Relaxed structures from a DFT study of interstitial H near the interface of Hf0.5Zr0.5O2/SiO2 on Si(001)

They can include metastable forms and reference structures, such as a clean host or a free molecule. Learned potentials proposed many of the starting structures, and made any amorphous part.

A periodic cell (H5Hf17O130Si122Zr16, charge +1), relaxed in r2SCAN:
290
Lattice="10.8885 0 0 0 10.8885 0 1.0861 -0.355 38.0228" pbc="T T T"
O 2.846 2.765 0.143
O 8.303 8.132 0.171
Si 4.022 3.892 0.318
Si 9.441 9.294 0.264
Si 1.975 7.07 0.409
Si 4.075 9.404 0.418
Si 1.577 1.785 0.455
Si 7.49 1.817 0.546
Si 7.173 7.009 0.506
Si 9.162 3.603 0.605
Si 2.806 0.076 1.614
Si 0.218 8.179 1.556
Si 8.463 0.047 1.708
Si 5.664 2.799 1.654
Si 3.01 5.491 1.747
Si 8.285 5.412 1.791
Si 5.612 8.231 1.753
Si 0.079 2.806 1.879
Si 4.256 1.399 2.978
Si 9.762 6.817 3.002
Si 1.513 9.559 3.007
Si 1.543 4.189 3.095
Si 4.33 6.833 3.142
Si 7.019 9.603 3.053
Si 9.763 1.317 3.198
Si 6.915 4.124 3.16
Si 5.614 0.053 4.391
Si 8.334 2.729 4.447
Si 2.915 2.759 4.383
Si 2.897 8.216 4.395
Si 8.386 8.191 4.374
Si 0.239 -0.027 4.499
Si 0.194 5.521 4.454
Si 5.633 5.487 4.539
Si 1.594 1.392 5.795
Si 6.967 1.386 5.79
Si 4.239 4.101 5.808
Si 9.72 4.112 5.783
Si 1.555 6.872 5.793
Si 7.046 6.856 5.81
Si 9.721 9.518 5.801
Si 4.273 9.565 5.771
Si 8.349 0.017 7.119
Si 0.203 2.749 7.139
Si 5.625 2.751 7.147
Si 2.898 5.492 7.139
Si 5.65 8.21 7.144
Si 2.939 0.038 7.168
Si 8.381 5.47 7.171
Si 11.081 8.182 7.173
Si 4.306 1.396 8.533
Si 9.708 1.378 8.482
Si 1.554 4.133 8.499
Si 6.99 4.101 8.507
Si 4.285 6.825 8.498
Si 9.736 6.825 8.546
Si 1.561 9.547 8.509
Si 7.019 9.563 8.51
Si 11.047 -0.004 9.838
Si 2.947 2.801 9.844
Si 5.686 0.039 9.877
Si 8.34 2.723 9.859
Si 5.64 5.463 9.87
Si 11.091 5.459 9.893
Si 2.942 8.194 9.865
Si 8.36 8.195 9.886
Si 1.556 1.395 11.081
Si 9.68 4.097 11.204
Si 1.579 6.834 11.229
Si 6.984 6.831 11.23
Si 4.349 9.545 11.206
Si 7.023 1.371 11.295
Si 4.311 4.118 11.281
Si 9.7 9.551 11.277
Si 2.961 0.096 12.407
Si 11.056 2.668 12.443
Si 2.96 5.525 12.615
Si 8.337 5.476 12.581
Si 5.678 8.192 12.643
Si 11.104 8.187 12.59
Si 8.325 -0.025 12.709
Si 5.674 2.741 12.665
Si 1.527 4.049 13.722
Si 1.669 9.616 13.757
Si 4.28 1.316 13.934
Si 9.787 1.333 13.942
Si 9.729 6.825 13.945
Si 7.016 4.13 14.034
Si 4.256 6.92 14.059
Si 7 9.493 14.17
Si 2.627 2.518 15.066
Si 10.938 5.193 15.083
Si 0.563 0.193 15.178
Si 8.732 2.983 15.195
Si 3.284 8.774 15.222
Si 5.856 5.767 15.323
Si 5.09 10.409 15.252
Si 8.235 7.854 15.473
O 1.57 1.401 15.633
O 9.847 4.095 15.707
O 7.055 6.774 15.794
H 0.842 5.825 16.162
O 3.082 3.33 16.405
O 8.169 2.208 16.525
O 11.207 10.252 16.583
H 5.355 -0.044 16.655
O 5.128 5.386 16.736
O 2.494 8.637 16.69
O 8.908 8.107 16.968
Si 1.293 9.348 17.533
Si 2.596 3.377 17.942
Si 7.868 2.713 18.025
O 6.474 3.533 17.97
O 10.027 5.912 17.985
O 1.07 3.969 18.052
Si 5.307 4.637 18.141
Si 9.795 7.504 18.189
O 11.235 8.237 18.234
O 9.23 3.471 18.53
O 2.665 1.892 18.558
Si 10.511 4.493 18.615
O 3.82 4.198 18.654
O 1.982 10.237 18.704
O 7.506 1.481 18.983
O 5.918 5.579 19.319
Si 2.079 0.745 19.507
O 9.036 7.725 19.644
O 0.584 1.239 19.928
O 6.679 10.07 20
O 10.767 4.743 20.194
Si 7.564 0.532 20.268
O 9.149 0.198 20.481
Si 6.386 5.195 20.815
O 2.968 0.583 20.851
Si 10.408 0.984 21.086
O 7.847 4.573 21.098
Si 9.259 7.982 21.228
Hf 6.035 8.799 21.328
O 5.337 4.132 21.492
O 6.375 6.66 21.536
O 10.446 8.933 21.585
O 7.116 1.215 21.659
O 3.319 5.73 21.732
Zr 9.755 4.426 21.785
O 10.046 2.371 21.919
O 4.183 8.232 21.943
O 7.907 8.556 22.043
O 9.412 6.582 22.107
O 2.885 3.132 22.204
O 1.598 7.646 22.234
Si 3.947 4.335 22.255
O 11.059 0.253 22.391
Si 3.078 7.156 22.43
O 5.422 10.29 22.582
Hf 3.2 1.026 22.741
O 11.341 4.728 23.14
Zr 0.746 9.216 23.157
Zr 7.63 6.609 23.327
O 2.64 9.985 23.334
Hf 6.616 0.856 23.541
O 4.915 1.931 23.59
O 1.654 1.758 23.777
O 3.905 4.535 23.926
O 8.906 4.835 23.948
O 6.507 5.008 23.916
Hf 10.473 1.51 23.993
O 8.453 1.94 24.057
O 3.41 7.153 24.091
O 5.935 7.603 24.087
Hf 1.887 3.776 24.197
Zr 4.506 9.19 24.166
Zr 10.519 6.003 24.666
O 11.514 7.85 24.745
O 8.807 7.416 24.787
O 6.384 10.143 24.867
O 10.619 10.606 24.859
Hf 5.07 5.945 25.045
Zr 7.576 3.602 25.071
O 3.877 0.286 25.2
O 11.03 3.01 25.317
O 1.453 5.457 25.422
O 6.591 1.7 25.577
Zr 4.555 2.264 25.756
O 2.702 3.007 25.972
O 3.683 8.724 26.019
O 5.649 4.071 26.054
Hf 2.171 7.296 26.066
O 6.714 6.428 26.451
O 3.795 6.035 26.578
O 9.913 5.96 26.598
Zr 6.849 -0.167 26.774
Hf 8.508 7.45 26.786
O 8.575 9.614 26.782
Hf 10.556 10.367 26.897
O 1.533 0.714 27.015
O 8.04 3.79 26.973
O 1.363 9.115 27.004
Zr 3.189 10.446 27.004
O 9.943 1.392 27.18
Hf 0.967 2.649 27.222
O 4.669 1.115 27.486
O 5.753 9.387 27.691
Zr 6.547 4.997 27.971
O 1.851 6.774 28.078
O 10.117 7.883 28.081
O 7.239 1.197 28.29
O 10.438 3.894 28.266
O 2.258 3.71 28.415
Hf 8.878 2.525 28.457
O 4.909 3.81 28.592
Zr 3.376 5.412 28.551
O 8.175 6.153 28.576
Hf 10.111 5.848 28.832
O 5.192 6.483 28.923
O 3.133 9.546 28.973
O 10.661 10.274 29.003
Zr 0.964 8.493 29.055
Zr 5.572 1.992 29.295
Hf 5.438 8.414 29.408
O 0.902 1.862 29.484
O 7.309 3.525 29.48
O 3.657 1.502 29.986
O 5.479 -0.138 30.215
O 11.177 6.974 30.227
O 7.174 8.354 30.247
O 9.254 1.901 30.349
Hf 2.319 2.99 30.336
O 2.86 5.145 30.446
Zr 10.845 0.526 30.678
O 9.578 4.741 30.788
Hf 3.373 10.424 30.753
H 6.141 -0.281 30.924
O 1.21 9.441 30.951
O 4.385 8.637 31.117
O 5.811 2.613 31.355
Zr 7.913 3.328 31.493
O 1.927 0.949 31.786
O 1.029 3.771 31.777
Si 7.678 8.503 31.784
O 9.199 8.06 31.952
Si 10.557 4.601 32.06
O 7.079 5.03 32.136
O 3.479 3.445 32.168
Hf 11.185 7.96 32.206
O 7.415 10.068 32.188
O 9.857 0.105 32.393
O 2.39 7.299 32.392
Si 4.812 2.686 32.642
Zr 2.5 5.258 32.57
O 7.792 1.759 32.681
O 11.178 5.931 32.725
O 6.607 7.678 32.744
O 3.153 9.934 32.915
Si 8.357 0.284 32.975
O 4.241 1.205 33.039
O 4.753 6.087 33.043
O 9.718 3.691 33.146
Si 6.404 6.064 33.148
Hf 4.023 8.042 33.144
Si 2.725 0.585 33.193
O 5.413 3.417 33.963
O 11.122 8.762 33.998
O 1.87 0.872 34.483
O 2.429 5.273 34.519
O 8.114 0.071 34.576
O 7.149 5.93 34.582
Si 9.935 3.496 34.818
O 3.368 7.683 34.973
O 11.474 2.99 35.158
O 8.769 2.498 35.272
O 9.21 7.517 35.298
O 3.447 2.645 35.431
O 9.554 4.949 35.389
Si 10.703 8.185 35.448
Si 5.081 2.884 35.494
Si 7.755 1.267 35.623
O 6.153 1.639 35.605
Si 1.914 2.073 35.586
Si 8.43 6.124 35.575
Si 2.394 6.507 35.575
O 11.763 7.014 35.79
O 5.426 3.878 36.732
O 10.779 9.266 36.679
O 1.819 1.378 37.037
O 2.799 5.919 37.026
O 8.139 0.812 37.111
O 7.803 6.067 37.063
H 5.804 9.611 37.22
H 10.737 3.672 37.3
O 4.087 7.902 37.965

A periodic cell (H5Hf17O130Si122Zr16, charge -1), relaxed in r2SCAN:
290
Lattice="10.8885 0 0 0 10.8885 0 1.0861 -0.355 38.0228" pbc="T T T"
O 2.851 2.759 0.192
O 8.314 8.141 0.227
Si 4.03 3.887 0.304
Si 9.457 9.297 0.268
Si 1.586 1.764 0.448
Si 2.007 7.082 0.379
Si 4.109 9.426 0.436
Si 7.192 6.997 0.496
Si 7.505 1.822 0.575
Si 9.181 3.601 0.617
Si 0.24 8.174 1.546
Si 2.825 0.081 1.633
Si 8.483 0.046 1.725
Si 5.674 2.808 1.666
Si 3.024 5.495 1.733
Si 8.302 5.409 1.801
Si 5.633 8.221 1.756
Si 0.094 2.793 1.881
Si 4.273 1.404 2.991
Si 9.783 6.818 3.001
Si 1.528 9.551 3.009
Si 1.56 4.187 3.086
Si 4.34 6.829 3.141
Si 7.035 9.597 3.058
Si 9.778 1.316 3.211
Si 6.927 4.127 3.171
Si 5.628 0.047 4.396
Si 2.927 2.762 4.389
Si 2.909 8.21 4.399
Si 8.403 8.187 4.378
Si 0.255 -0.034 4.505
Si 8.345 2.727 4.455
Si 0.209 5.514 4.452
Si 5.643 5.488 4.545
Si 1.605 1.39 5.799
Si 6.978 1.381 5.796
Si 4.25 4.1 5.814
Si 9.732 4.11 5.787
Si 1.566 6.865 5.795
Si 7.057 6.855 5.815
Si 9.734 9.515 5.807
Si 4.283 9.561 5.776
Si 8.359 0.011 7.126
Si 0.211 2.743 7.144
Si 2.906 5.488 7.147
Si 5.659 8.206 7.149
Si 2.948 0.034 7.172
Si 5.632 2.745 7.152
Si 8.389 5.465 7.175
Si 11.091 8.175 7.177
Si 4.312 1.391 8.538
Si 9.715 1.373 8.489
Si 1.56 4.128 8.504
Si 6.996 4.095 8.511
Si 4.293 6.821 8.506
Si 1.568 9.542 8.513
Si 7.027 9.558 8.517
Si 9.742 6.819 8.55
Si 11.052 -0.012 9.845
Si 2.951 2.794 9.85
Si 5.692 0.033 9.882
Si 8.343 2.716 9.866
Si 5.645 5.456 9.877
Si 11.094 5.451 9.898
Si 2.947 8.189 9.871
Si 8.364 8.185 9.892
Si 1.559 1.389 11.087
Si 9.68 4.091 11.211
Si 1.581 6.827 11.232
Si 6.989 6.822 11.241
Si 4.355 9.54 11.212
Si 7.024 1.364 11.302
Si 4.314 4.11 11.288
Si 9.702 9.543 11.284
Si 2.966 0.092 12.411
Si 11.053 2.659 12.447
Si 2.959 5.517 12.619
Si 8.337 5.465 12.597
Si 11.104 8.175 12.595
Si 8.323 -0.037 12.715
Si 5.674 2.732 12.675
Si 5.68 8.184 12.65
Si 1.522 4.042 13.723
Si 1.671 9.609 13.75
Si 4.277 1.31 13.946
Si 9.782 1.324 13.944
Si 7.013 4.117 14.049
Si 9.73 6.817 13.958
Si 4.256 6.911 14.062
Si 7 9.482 14.181
Si 2.618 2.516 15.075
Si 10.935 5.18 15.096
Si 0.557 0.177 15.173
Si 8.722 2.958 15.216
Si 3.276 8.763 15.225
Si 5.846 5.754 15.335
Si 5.087 10.398 15.261
Si 8.238 7.844 15.492
O 1.562 1.387 15.617
O 9.841 4.078 15.69
O 7.051 6.764 15.778
H 0.844 5.809 16.171
O 3.053 3.345 16.398
O 8.167 2.174 16.534
O 11.192 10.223 16.558
H 5.355 -0.055 16.661
O 5.112 5.386 16.736
O 2.473 8.615 16.674
O 8.901 8.093 16.977
Si 1.277 9.335 17.533
O 6.466 3.525 17.912
Si 7.855 2.696 18.044
Si 2.58 3.377 17.951
O 10.017 5.9 17.981
O 1.057 3.973 18.052
Si 5.308 4.63 18.149
Si 9.78 7.488 18.221
O 11.223 8.221 18.222
O 2.656 1.878 18.518
O 9.225 3.459 18.499
O 3.816 4.19 18.642
Si 10.497 4.487 18.649
O 1.978 10.241 18.665
O 7.463 1.48 19
O 5.934 5.568 19.303
Si 2.08 0.741 19.5
O 9.02 7.725 19.651
O 0.586 1.239 19.898
O 6.679 10.041 19.985
O 10.748 4.736 20.209
Si 7.561 0.498 20.279
O 9.163 0.197 20.414
O 2.994 0.561 20.806
Si 6.404 5.181 20.815
O 7.849 4.508 21.026
Si 10.407 0.977 21.066
Si 9.224 7.97 21.256
Hf 6.017 8.784 21.348
O 5.328 4.127 21.45
O 6.415 6.643 21.522
O 10.421 8.911 21.595
O 7.141 1.156 21.678
O 3.283 5.7 21.675
Zr 9.727 4.416 21.829
O 4.163 8.182 21.812
O 10.036 2.361 21.888
O 2.891 3.1 22.131
O 9.351 6.554 22.089
O 7.893 8.567 22.068
Si 3.93 4.317 22.211
O 1.593 7.649 22.187
O 11.07 0.242 22.349
Si 3.067 7.135 22.379
O 5.39 10.263 22.583
Hf 3.215 1.013 22.716
O 11.325 4.734 23.125
Zr 0.747 9.196 23.161
O 2.647 9.973 23.3
Zr 7.611 6.609 23.39
Hf 6.61 0.798 23.575
O 4.915 1.886 23.553
O 1.67 1.752 23.74
O 3.888 4.518 23.872
O 8.887 4.805 23.945
O 6.49 4.978 23.883
Hf 10.484 1.5 23.984
O 3.41 7.129 24.027
O 8.451 1.902 24.052
O 5.903 7.582 24.064
Hf 1.878 3.774 24.178
Zr 4.462 9.175 24.193
Zr 10.486 5.969 24.723
O 11.507 7.815 24.727
O 8.811 7.397 24.806
O 10.707 10.597 24.796
O 6.393 10.057 24.855
Hf 5.046 5.901 25.031
Zr 7.535 3.551 25.075
O 3.913 0.224 25.224
O 11.033 3.014 25.276
O 1.444 5.433 25.419
O 6.57 1.61 25.575
Zr 4.52 2.224 25.769
O 2.684 3.027 25.93
O 5.616 4.01 26.013
O 3.616 8.663 25.978
Hf 2.135 7.259 26.104
O 6.743 6.332 26.373
O 9.927 5.937 26.639
O 3.773 5.997 26.562
O 8.706 9.647 26.592
Hf 8.488 7.497 26.842
Zr 6.868 10.55 26.776
Hf 10.631 10.409 26.859
O 1.572 0.738 26.986
O 8.024 3.736 26.956
O 1.349 9.094 27.008
O 9.983 1.423 27.106
Zr 3.226 10.38 27.073
Hf 0.99 2.656 27.217
O 4.507 1.298 27.534
O 5.267 9.669 27.606
H 7.173 8.541 27.9
Zr 6.549 4.991 27.97
O 1.88 6.813 28.124
O 10.074 7.849 28.133
O 7.252 1.104 28.192
O 10.413 3.854 28.277
Hf 8.876 2.453 28.429
O 2.255 3.771 28.401
O 4.931 3.895 28.646
Zr 3.448 5.475 28.6
O 8.163 6.085 28.615
Hf 10.091 5.801 28.847
O 5.241 6.593 28.85
O 10.63 10.302 28.947
Zr 0.891 8.503 29.105
O 2.814 9.729 29.081
Zr 5.585 1.9 29.278
Hf 5.683 8.546 29.317
O 0.911 1.858 29.474
O 7.305 3.429 29.456
O 5.45 -0.157 29.983
O 3.699 1.607 30.061
O 9.23 1.849 30.339
Hf 2.314 3.013 30.298
O 11.133 6.907 30.262
O 7.305 8.38 30.365
O 2.867 5.148 30.473
Zr 10.873 0.479 30.68
Hf 3.626 10.485 30.705
O 9.565 4.67 30.829
O 4.466 8.565 30.979
O 11.757 9.375 31.024
O 5.828 2.596 31.364
Zr 7.905 3.257 31.465
O 1.939 0.87 31.76
O 1.034 3.721 31.781
Si 7.662 8.485 31.923
Si 10.56 4.534 32.082
O 3.469 3.423 32.194
O 7.106 4.985 32.157
O 9.127 7.911 32.195
Hf 11.111 7.881 32.23
O 2.391 7.261 32.346
O 9.87 0.149 32.421
O 7.44 10.007 32.412
Si 4.809 2.658 32.622
Zr 2.493 5.227 32.566
O 7.789 1.753 32.755
O 11.185 5.847 32.776
O 6.502 7.639 32.79
O 3.234 9.879 32.847
Si 8.386 0.284 33.03
O 4.244 1.176 33.032
O 4.744 5.983 33.038
Hf 4.082 7.989 32.99
Si 2.739 0.508 33.141
O 9.752 3.62 33.191
Si 6.394 6.001 33.154
O 5.418 3.371 33.967
O 11.168 8.76 34.023
O 1.92 0.801 34.47
O 2.435 5.256 34.54
O 7.193 5.906 34.584
O 8.226 0.101 34.66
Si 9.968 3.473 34.837
O 3.45 7.674 34.897
O 11.494 2.922 35.2
O 8.781 2.545 35.391
O 9.624 4.944 35.409
O 9.269 7.5 35.36
O 3.468 2.59 35.472
Si 5.095 2.849 35.481
Si 2.472 6.533 35.527
Si 10.761 8.185 35.456
Si 1.941 1.999 35.565
Si 8.479 6.103 35.56
Si 7.79 1.282 35.663
O 6.18 1.623 35.652
O 11.855 7.062 35.854
O 5.427 3.854 36.733
O 10.792 9.275 36.704
O 1.847 1.316 37.039
O 2.894 5.946 36.997
O 7.846 6.044 37.065
O 8.136 0.809 37.168
H 10.773 3.677 37.323
H 5.848 9.645 37.253
O 4.109 7.94 37.995

A periodic cell (H5Hf17O130Si122Zr16, charge -1), relaxed in r2SCAN:
290
Lattice="10.8885 0 0 0 10.8885 0 1.0861 -0.355 38.0228" pbc="T T T"
O 2.849 2.768 0.176
O 8.301 8.165 0.205
Si 9.448 9.317 0.216
Si 4.017 3.908 0.291
Si 1.578 1.779 0.424
Si 1.973 7.086 0.365
Si 4.087 9.421 0.411
Si 7.192 7.011 0.479
Si 7.498 1.857 0.587
Si 9.179 3.626 0.61
Si 0.223 8.2 1.527
Si 2.816 0.091 1.61
Si 8.48 0.062 1.7
Si 5.661 2.838 1.666
Si 3.006 5.51 1.721
Si 5.623 8.232 1.735
Si 8.3 5.432 1.796
Si 0.091 2.807 1.866
Si 4.263 1.417 2.975
Si 9.777 6.842 2.992
Si 1.518 9.57 2.994
Si 7.029 9.612 3.036
Si 1.552 4.199 3.078
Si 4.331 6.844 3.125
Si 9.773 1.329 3.195
Si 6.922 4.151 3.166
Si 5.623 0.063 4.38
Si 8.34 2.743 4.443
Si 2.92 2.774 4.38
Si 0.203 5.533 4.441
Si 2.901 8.227 4.385
Si 8.394 8.206 4.367
Si 0.248 -0.016 4.495
Si 5.634 5.51 4.538
Si 1.599 1.406 5.793
Si 6.973 1.396 5.785
Si 4.245 4.115 5.806
Si 9.727 4.127 5.777
Si 1.561 6.881 5.787
Si 7.05 6.875 5.808
Si 9.727 9.532 5.799
Si 4.278 9.578 5.763
Si 8.354 0.029 7.119
Si 0.206 2.762 7.137
Si 5.629 2.761 7.145
Si 2.902 5.503 7.14
Si 5.653 8.226 7.143
Si 2.945 0.05 7.164
Si 8.384 5.483 7.168
Si 11.086 8.191 7.17
Si 4.309 1.408 8.533
Si 9.711 1.391 8.483
Si 1.556 4.144 8.501
Si 6.994 4.112 8.506
Si 4.289 6.838 8.499
Si 9.738 6.836 8.546
Si 1.565 9.558 8.507
Si 7.021 9.577 8.514
Si 11.05 0.007 9.84
Si 2.948 2.811 9.848
Si 5.687 0.052 9.881
Si 8.342 2.734 9.863
Si 5.642 5.473 9.872
Si 11.09 5.468 9.897
Si 2.945 8.206 9.867
Si 8.361 8.203 9.889
Si 1.557 1.405 11.087
Si 9.68 4.105 11.213
Si 1.581 6.844 11.231
Si 6.986 6.838 11.238
Si 4.35 9.558 11.211
Si 7.023 1.384 11.301
Si 4.313 4.129 11.286
Si 9.701 9.561 11.28
Si 2.961 0.106 12.415
Si 11.058 2.676 12.454
Si 2.959 5.536 12.621
Si 8.332 5.478 12.595
Si 5.677 8.203 12.649
Si 11.104 8.194 12.594
Si 8.325 -0.017 12.713
Si 5.673 2.752 12.675
Si 1.53 4.059 13.734
Si 1.666 9.625 13.763
Si 4.276 1.327 13.945
Si 9.784 1.34 13.949
Si 9.731 6.831 13.949
Si 7.009 4.136 14.057
Si 4.253 6.935 14.065
Si 7.001 9.5 14.176
Si 2.626 2.531 15.088
Si 10.937 5.2 15.095
Si 0.556 0.195 15.19
Si 8.725 2.977 15.218
Si 3.277 8.787 15.238
Si 5.842 5.78 15.342
Si 5.091 10.418 15.26
Si 8.242 7.86 15.482
O 1.563 1.407 15.623
O 9.842 4.099 15.692
O 7.053 6.786 15.781
H 0.844 5.831 16.169
O 3.07 3.33 16.428
O 8.182 2.192 16.543
O 11.206 10.259 16.589
H 5.362 -0.032 16.659
O 5.102 5.432 16.748
O 2.485 8.654 16.697
O 8.92 8.107 16.961
Si 1.29 9.369 17.564
O 6.483 3.577 17.883
Si 7.859 2.733 18.041
Si 2.595 3.378 17.98
O 10.041 5.918 17.982
O 1.07 3.976 18.07
Si 5.314 4.663 18.151
Si 9.79 7.506 18.211
O 11.228 8.25 18.237
O 9.232 3.484 18.512
O 2.682 1.895 18.588
O 3.829 4.212 18.655
Si 10.511 4.505 18.657
O 1.991 10.26 18.71
O 7.43 1.535 19.007
O 5.943 5.584 19.319
Si 2.095 0.754 19.564
O 8.999 7.731 19.629
O 0.591 1.255 19.927
O 6.667 10.085 19.984
O 10.758 4.765 20.218
Si 7.542 0.55 20.279
O 9.142 0.252 20.405
Si 6.407 5.205 20.834
O 2.973 0.573 20.896
Si 10.391 1.012 21.075
O 7.858 4.552 21.063
Si 9.228 7.998 21.226
Hf 6.029 8.813 21.337
O 5.328 4.152 21.47
O 6.408 6.68 21.524
O 10.438 8.938 21.516
O 7.121 1.199 21.683
O 3.303 5.729 21.693
Zr 9.752 4.457 21.848
O 10.037 2.401 21.896
O 4.179 8.217 21.905
O 7.903 8.607 22.049
O 9.362 6.601 22.09
O 2.901 3.117 22.194
Si 3.935 4.341 22.242
O 1.586 7.654 22.162
O 11.005 0.254 22.369
Si 3.055 7.156 22.398
O 5.425 10.282 22.594
Hf 3.199 1.025 22.827
Zr 0.711 9.195 23.134
O 11.337 4.764 23.166
O 2.593 9.945 23.287
Zr 7.624 6.638 23.381
Hf 6.615 0.848 23.585
O 4.945 1.955 23.605
O 1.617 1.785 23.751
O 3.875 4.57 23.897
O 8.893 4.853 23.948
O 6.501 5.006 23.858
Hf 10.46 1.509 23.996
O 8.444 1.954 24.041
O 3.378 7.166 24.064
O 5.912 7.605 24.086
Zr 4.463 9.179 24.147
Hf 1.878 3.795 24.22
O 11.508 7.786 24.687
Zr 10.459 5.988 24.792
O 8.762 7.444 24.845
O 10.661 10.597 24.789
O 6.279 10.138 24.916
O 3.758 0.315 25.049
Hf 5.075 5.913 25.037
Zr 7.55 3.6 25.094
O 11.017 3.044 25.305
O 1.428 5.437 25.494
O 6.611 1.664 25.587
Zr 4.571 2.206 25.796
O 2.722 2.986 25.954
O 5.614 4.01 25.972
Hf 2.187 7.276 26.048
O 3.746 8.728 26.036
O 6.739 6.239 26.371
O 3.799 6.012 26.56
O 8.635 9.732 26.583
O 9.801 5.931 26.655
Zr 6.837 10.612 26.821
O 1.481 0.752 26.907
Hf 8.323 7.569 26.861
O 1.306 9.078 26.872
Zr 3.052 10.439 26.918
Hf 10.546 10.395 26.86
O 8.012 3.707 26.995
O 9.939 1.428 27.13
Hf 0.923 2.672 27.225
O 4.724 0.846 27.384
O 6.534 8.769 27.638
Zr 6.519 4.896 27.983
O 10.004 7.899 28.045
O 1.879 6.785 28.062
O 7.28 1.101 28.26
O 10.404 3.882 28.282
O 2.248 3.67 28.418
Hf 8.896 2.453 28.513
O 4.915 3.609 28.493
Zr 3.379 5.393 28.561
O 8.062 6.16 28.614
Hf 9.994 5.85 28.808
O 2.951 9.557 28.801
O 5.218 6.376 28.931
O 10.744 10.285 28.891
Zr 0.933 8.505 28.999
Zr 5.579 1.783 29.316
O 0.859 1.787 29.497
O 7.308 3.439 29.494
Hf 5.753 8.356 29.491
O 5.38 10.457 29.751
O 3.674 1.429 29.967
O 11.082 6.983 30.179
Hf 2.286 2.888 30.322
O 9.207 1.784 30.39
O 2.856 5.095 30.436
O 7.367 8.218 30.483
Hf 3.448 10.272 30.593
Zr 10.855 0.351 30.789
O 9.539 4.666 30.785
O 1.41 9.382 30.872
O 4.386 8.459 30.998
H 10.028 9.384 31.097
O 5.807 2.519 31.344
Zr 7.902 3.239 31.507
O 1.974 0.882 31.76
O 1.012 3.704 31.756
Si 10.547 4.553 32.032
Si 7.777 8.361 32.045
Hf 11.086 7.966 32.102
O 3.468 3.388 32.156
O 7.054 4.957 32.159
O 2.369 7.255 32.376
O 9.109 7.563 32.38
O 7.708 9.927 32.426
Zr 2.465 5.225 32.532
O 10.013 0.404 32.628
Si 4.808 2.649 32.627
O 11.208 5.876 32.66
O 7.744 1.709 32.767
O 6.488 7.64 32.862
O 3.284 9.88 32.85
O 4.724 5.974 33.044
Hf 4.051 7.971 33.048
Si 8.471 0.305 33.097
Si 2.794 0.508 33.133
O 4.28 1.19 33.108
O 9.718 3.658 33.156
Si 6.37 5.983 33.174
O 11.115 8.778 33.94
O 5.413 3.402 33.952
O 1.948 0.796 34.453
O 2.404 5.236 34.514
O 7.178 5.859 34.595
O 8.206 0.106 34.707
Si 9.959 3.486 34.803
O 3.423 7.65 34.933
O 11.478 2.915 35.16
O 9.229 7.52 35.344
O 8.762 2.569 35.359
O 9.639 4.959 35.382
Si 10.723 8.2 35.383
Si 1.934 2.004 35.534
O 3.451 2.626 35.46
Si 5.077 2.88 35.469
Si 8.477 6.102 35.542
Si 2.417 6.505 35.51
Si 7.768 1.316 35.672
O 6.161 1.657 35.651
O 11.804 7.063 35.774
O 10.78 9.279 36.648
O 5.406 3.888 36.721
O 1.837 1.334 37.017
O 2.806 5.938 36.998
O 7.86 6.034 37.056
O 8.114 0.864 37.18
H 5.821 9.637 37.224
H 10.759 3.688 37.307
O 4.093 7.925 37.971
